Relaxed surfaces of SbCa2Pd2 (Immm)

Miller indices refer to the conventional cell with roughly a = 8.5 Å, b = 5.8 Å, c = 4.5 Å. A slab's termination, or an adsorbate's site, needn't be the most stable one. Unless it was free, the lattice is the bulk crystal's, which may come from another functional.

A (211) slab with H added as an adsorbate (6 Ca, 1 H, 6 Pd and 3 Sb atoms), relaxed in RPBE with the first 8 atoms held:
16
Lattice="5.7863 0 0 -1.13 7.3772 0 0 0 21.9535" pbc="T T F"
Pd 4.643 4.75 6.545
Ca 3.073 2.069 6.74
Sb 5.776 0.041 6.794
Ca 1.764 5.605 7.294
Pd 0.194 2.632 7.569
Pd 1.695 0.474 8.991
Ca 4.79 5.098 9.446
Sb 1.842 3.171 9.727
Ca 4.683 1.258 9.99
Pd 2.019 5.856 10.501
Pd 3.362 3.741 11.967
Ca 1.969 0.743 12.141
Sb 3.839 6.389 12.582
Ca 0.533 4.285 12.733
Pd 4.788 1.599 12.979
H 4.252 3.174 13.435

A (211) slab with H added as an adsorbate (6 Ca, 1 H, 6 Pd and 3 Sb atoms), relaxed in RPBE with the first 8 atoms held:
16
Lattice="5.7863 0 0 -1.13 7.3772 0 0 0 21.9535" pbc="T T F"
Pd 4.643 4.75 6.545
Ca 3.073 2.069 6.74
Sb 5.776 0.041 6.794
Ca 1.764 5.605 7.294
Pd 0.194 2.632 7.569
Pd 1.695 0.474 8.991
Ca 4.79 5.098 9.446
Sb 1.842 3.171 9.727
Ca 4.701 1.267 10.055
Pd 1.955 5.886 10.43
Pd 3.523 3.709 11.843
Ca 1.982 0.896 12.299
Sb 3.565 6.362 12.618
Ca 0.624 4.384 12.761
Pd 5.065 1.608 13.033
H 0.646 2.379 13.786

A (211) slab with CO added as an adsorbate (1 C, 6 Ca, 1 O, 6 Pd and 3 Sb atoms), relaxed in RPBE with the first 8 atoms held:
17
Lattice="5.7863 0 0 -1.13 7.3772 0 0 0 21.9535" pbc="T T F"
Pd 4.643 4.75 6.545
Ca 3.073 2.069 6.74
Sb 5.776 0.041 6.794
Ca 1.764 5.605 7.294
Pd 0.194 2.632 7.569
Pd 1.695 0.474 8.991
Ca 4.79 5.098 9.446
Sb 1.842 3.171 9.727
Ca 4.672 1.244 9.937
Pd 2.017 5.872 10.521
Ca 1.938 0.741 12.118
Pd 3.273 3.726 12.114
Sb 3.861 6.437 12.55
Ca 0.507 4.322 12.801
Pd 4.719 1.627 13.07
C 3.779 3.122 14.002
O 3.532 3.415 15.129

A (211) slab with CO added as an adsorbate (1 C, 6 Ca, 1 O, 6 Pd and 3 Sb atoms), relaxed in RPBE with the first 8 atoms held:
17
Lattice="5.7863 0 0 -1.13 7.3772 0 0 0 21.9535" pbc="T T F"
Pd 4.643 4.75 6.545
Ca 3.073 2.069 6.74
Sb 5.776 0.041 6.794
Ca 1.764 5.605 7.294
Pd 0.194 2.632 7.569
Pd 1.695 0.474 8.991
Ca 4.79 5.098 9.446
Sb 1.842 3.171 9.727
Ca 4.666 1.234 9.954
Pd 2.039 5.886 10.523
Pd 3.331 3.753 11.973
Ca 1.899 0.666 12.069
Sb 3.871 6.428 12.637
Ca 0.535 4.23 12.997
Pd 4.519 1.596 13.18
C 3.191 2.937 13.805
O 2.315 3.119 14.628

A (211) slab with CO added as an adsorbate (1 C, 6 Ca, 1 O, 6 Pd and 3 Sb atoms), relaxed in RPBE with the first 8 atoms held:
17
Lattice="5.7863 0 0 -1.13 7.3772 0 0 0 21.9535" pbc="T T F"
Pd 4.643 4.75 6.545
Ca 3.073 2.069 6.74
Sb 5.776 0.041 6.794
Ca 1.764 5.605 7.294
Pd 0.194 2.632 7.569
Pd 1.695 0.474 8.991
Ca 4.79 5.098 9.446
Sb 1.842 3.171 9.727
Ca 4.69 1.246 9.99
Pd 1.986 5.878 10.423
Pd 3.516 3.638 11.849
Ca 2.043 0.806 12.224
Sb 3.696 6.349 12.564
Ca 0.675 4.372 12.734
Pd 5.097 1.694 13.167
C 0.413 2.108 14.689
O 0.625 2.191 15.837

A (211) slab (6 Ca, 6 Pd and 3 Sb atoms), relaxed in RPBE with the first 8 atoms held:
15
Lattice="5.7863 0 0 -1.13 7.3772 0 0 0 21.9535" pbc="T T F"
Pd 4.643 4.75 6.545
Ca 3.073 2.069 6.74
Sb 5.776 0.041 6.794
Ca 1.764 5.605 7.294
Pd 0.194 2.632 7.569
Pd 1.695 0.474 8.991
Ca 4.79 5.098 9.446
Sb 1.842 3.171 9.727
Ca 4.682 1.249 10.011
Pd 1.99 5.861 10.467
Pd 3.483 3.703 11.891
Ca 1.923 0.746 12.164
Sb 3.696 6.305 12.646
Ca 0.601 4.267 12.723
Pd 4.835 1.594 12.914
